Relaxed structures from a DFT study of one Sr atom on free-standing graphene with a four-atom hole (one C and its three neighbours) whose 6 rim atoms each carry one H

They can include metastable forms and reference structures, such as a clean host or a free molecule. Learned potentials proposed many of the starting structures, and made any amorphous part.

A slab (C68H6Sr), relaxed in r2SCAN+rVV10:
75
Lattice="14.7285 0 0 -7.3642 12.7552 0 0 0 14" pbc="T T F"
H -6.291 11.183 5.569
H -5.474 12.59 5.566
C 2.62 0.128 6.299
C 8.551 10.404 6.3
H 0.416 1.727 6.417
H 6.064 11.513 6.425
C -4.899 9.85 6.6
C -3.661 10.604 6.641
C -3.627 12.053 6.602
C 2.537 1.48 6.736
C 7.339 9.8 6.739
C 1.319 2.167 6.844
C -2.446 9.902 6.938
C 6.134 10.51 6.851
C 9.835 8.471 6.978
C -2.43 12.737 6.985
C 4.936 1.403 7.147
C 3.729 2.134 7.137
C -3.668 7.775 7.129
C 8.605 7.759 7.141
C 7.368 8.439 7.136
C -2.441 8.485 7.1
C -1.217 10.607 7.106
C -1.215 12.024 7.139
C 6.148 2.108 7.327
C 1.238 3.52 7.269
C 3.698 3.532 7.345
C -3.675 6.363 7.298
C 8.601 6.356 7.319
C -1.218 7.776 7.274
C 6.143 7.766 7.346
C 0.009 8.485 7.318
C 0.009 9.901 7.281
C 4.923 9.904 7.277
C 0.004 12.736 7.31
C 7.37 1.398 7.366
C 6.143 3.525 7.419
C 2.464 4.235 7.384
C 4.92 4.237 7.444
C 7.367 4.236 7.447
C -2.45 5.655 7.396
C 7.372 5.652 7.416
C 9.827 5.652 7.356
C -1.22 6.362 7.393
C 1.234 6.358 7.442
C 6.143 6.355 7.443
C 1.235 7.777 7.411
C 2.463 8.487 7.448
C 4.916 8.484 7.39
C 1.232 10.611 7.405
C 1.229 12.029 7.409
C 8.585 2.113 7.467
C 8.591 3.53 7.463
C 0.007 4.218 7.491
C 9.815 4.243 7.461
C 12.266 4.247 7.543
C 0.007 5.638 7.454
C 2.461 5.651 7.481
C 4.917 5.651 7.495
C 3.69 6.36 7.51
C 3.689 7.778 7.485
C 2.473 9.91 7.465
C 3.703 10.619 7.503
C 9.806 1.406 7.57
C 11.038 3.539 7.563
C 2.443 12.744 7.555
C 11.014 2.131 7.679
C -1.24 3.528 7.701
C 3.677 12.045 7.712
C 12.215 1.438 7.991
Sr -6.634 12.322 8.001
C 12.158 0.039 8.084
C 13.399 2.188 8.077
H -0.415 1.722 8.429
H 5.656 12.237 8.434

A slab (C68H6Sr), relaxed in r2SCAN+rVV10:
75
Lattice="14.7285 0 0 -7.3642 12.7552 0 0 0 14" pbc="T T F"
H -6.133 11.338 5.429
H 6.113 11.411 5.485
C 6.105 10.424 5.925
C 8.595 10.415 5.983
C 7.361 9.78 6.161
C 4.883 9.861 6.343
H 0.44 1.648 6.5
C -4.913 9.878 6.457
C -3.698 10.629 6.63
C 2.518 0.088 6.746
C 4.893 8.479 6.74
C 7.362 8.453 6.691
C 3.705 10.632 6.722
C -3.691 12.075 6.723
H -5.816 12.386 6.747
C 2.516 1.481 6.841
C 1.318 2.195 6.796
C 9.821 8.488 6.787
C -2.475 9.932 6.819
C 4.924 0.015 6.873
C 6.132 7.773 6.851
C 8.596 7.78 6.876
C -2.461 8.51 6.937
C 2.444 8.506 6.924
C 2.459 9.926 6.861
C -1.233 10.636 6.901
C -1.22 12.056 6.916
C 7.377 0.006 7.022
C 4.936 1.43 7.009
C 3.733 2.167 7.013
C -3.684 7.798 6.977
C 1.217 7.797 7.027
C 3.669 7.795 6.962
C -0.007 8.509 7.003
C -0.006 9.925 6.956
C 1.233 10.631 6.952
C 1.244 12.051 7.018
C 3.729 12.052 7.042
C 7.378 1.422 7.122
C 6.158 2.135 7.123
C 1.238 3.546 7.102
C 3.703 3.571 7.13
C 1.222 6.384 7.134
C 3.682 6.389 7.125
C 6.139 6.381 7.09
C 8.593 6.381 7.103
C -1.236 7.802 7.052
H 5.872 12.438 7.052
C 2.474 12.748 7.131
C 8.599 2.129 7.225
C 6.149 3.553 7.188
C 2.469 4.269 7.172
C 4.927 4.272 7.178
C 7.372 4.261 7.224
C -2.46 5.684 7.246
C -0.006 5.663 7.221
C 2.454 5.682 7.177
C 4.914 5.682 7.153
C 7.369 5.676 7.159
C 9.818 5.681 7.202
C -3.686 6.39 7.154
C -1.234 6.389 7.192
C 9.823 1.418 7.261
C 8.596 3.55 7.266
C -0.005 4.252 7.299
C 9.813 4.268 7.301
C 12.261 0.033 7.376
C 11.021 2.148 7.409
C 11.035 3.564 7.391
C -2.466 4.272 7.389
C -1.241 3.553 7.511
C 12.239 1.448 7.581
C 13.404 2.178 7.785
H -0.438 1.634 8.061
Sr 5.802 10.452 8.571

A slab (C68H6Sr), relaxed in r2SCAN+rVV10:
75
Lattice="14.7285 0 0 -7.3642 12.7552 0 0 0 14" pbc="T T F"
H -6.109 11.433 4.988
C 8.644 10.45 5.43
H 6.193 11.551 5.394
C 7.412 9.814 5.669
C 6.186 10.506 5.674
C -4.864 9.88 5.815
C 7.423 8.444 6.031
C -3.638 10.619 6.006
C 8.654 7.763 6.122
C -4.85 8.474 6.066
C -2.413 9.918 6.14
C 4.996 9.908 6.092
C -3.625 7.785 6.23
C 6.198 7.77 6.211
C -2.397 8.495 6.225
C 4.977 8.486 6.239
C -1.173 10.622 6.221
C -1.168 12.041 6.211
C -3.635 12.05 6.169
C -2.388 12.754 6.212
C 4.988 1.413 6.318
C 7.427 1.41 6.329
H 0.469 1.569 6.275
C 6.211 2.121 6.346
C 7.426 5.658 6.338
C 6.2 6.362 6.337
C 8.654 6.36 6.285
C 0.054 9.913 6.303
C 2.533 9.924 6.337
C 1.289 10.621 6.337
C 3.767 10.633 6.329
C 1.285 12.035 6.332
C 0.06 12.748 6.276
C 2.571 0.043 6.358
C 2.563 1.438 6.396
C 1.361 2.146 6.439
C 3.784 2.143 6.392
C 8.651 2.125 6.399
C 6.203 3.539 6.387
C 8.651 3.543 6.41
C 7.427 4.245 6.381
C 4.982 4.253 6.428
C 4.976 5.665 6.423
C 9.878 5.666 6.376
C -3.624 6.375 6.372
C -1.172 7.791 6.364
C 1.288 7.789 6.411
C 3.75 7.79 6.374
C 0.058 8.498 6.357
C 2.52 8.499 6.36
C 9.875 1.421 6.46
C 3.756 3.55 6.461
C 9.873 4.256 6.457
C -2.399 5.676 6.514
C 2.519 5.666 6.533
C -1.171 6.378 6.511
C 1.287 6.37 6.511
C 3.748 6.374 6.455
H -5.736 12.31 6.53
C 2.512 12.742 6.451
C 11.085 2.145 6.632
C 1.292 3.523 6.611
C 11.093 3.561 6.603
C 2.524 4.25 6.559
C 0.053 5.653 6.6
C 3.758 12.042 6.581
C -2.41 4.27 6.683
C 0.046 4.241 6.754
C -1.203 3.561 6.946
C 12.275 1.451 7.008
C 12.234 0.024 7.066
C 13.402 2.208 7.338
H 5.789 12.262 7.303
H -0.488 1.692 7.772
Sr 10.54 0.724 9.012

A slab (C68H6Sr), relaxed in r2SCAN+rVV10:
75
Lattice="14.7285 0 0 -7.3642 12.7552 0 0 0 14" pbc="T T F"
H -6.317 11.213 5.549
H -5.507 12.617 5.549
C 2.592 0.148 6.28
C 8.531 10.432 6.277
H 0.39 1.745 6.428
H 6.047 11.541 6.424
C -4.917 9.873 6.559
C -3.678 10.625 6.594
C -3.647 12.074 6.561
C 2.514 1.498 6.723
C 7.322 9.825 6.719
C 1.296 2.185 6.848
C 6.119 10.536 6.843
C 4.918 0.002 6.929
C 9.819 8.491 6.927
C -2.461 9.922 6.882
C -2.457 8.505 7.046
C -1.232 10.627 7.046
C 4.919 1.424 7.092
C 3.711 2.154 7.104
C -3.683 7.794 7.074
C 8.589 7.779 7.09
C 7.353 8.46 7.101
C -1.23 12.044 7.074
C 7.354 0.001 7.241
C 11.039 6.382 7.241
C -1.234 7.797 7.229
C -0.007 9.922 7.229
C 7.356 1.419 7.291
C 6.133 2.129 7.256
C 1.22 3.539 7.268
C 3.682 3.552 7.313
C 9.811 5.672 7.29
C 8.585 6.376 7.255
C 6.127 7.787 7.31
C -0.007 8.505 7.275
C 4.907 9.926 7.264
C 8.57 2.133 7.394
C 6.128 3.545 7.352
C 8.576 3.55 7.387
C 2.447 4.255 7.369
C 4.905 4.257 7.394
C 7.352 4.256 7.372
C 9.8 4.263 7.394
C -2.466 5.675 7.354
C -0.01 5.659 7.437
C 7.356 5.672 7.351
C -1.237 6.383 7.359
C 1.218 6.378 7.421
C 6.128 6.375 7.393
C 1.219 7.798 7.38
C 2.448 8.508 7.42
C 4.901 8.505 7.366
C 2.457 9.931 7.434
C 1.216 10.631 7.358
C 1.214 12.05 7.353
C 9.791 0.01 7.51
C 9.79 1.427 7.515
C 11.021 3.559 7.516
C -0.01 4.24 7.488
C 12.249 4.268 7.511
C 2.445 5.671 7.461
C 4.902 5.671 7.452
C 3.674 6.38 7.48
C 3.674 7.799 7.459
C 3.686 10.641 7.484
C 10.996 2.152 7.64
C -1.259 3.55 7.693
C 3.658 12.067 7.69
C 12.192 1.462 7.979
Sr -6.661 12.346 7.987
C 12.133 0.062 8.078
C 13.374 2.213 8.081
H 5.625 12.263 8.447
H -0.446 1.749 8.451
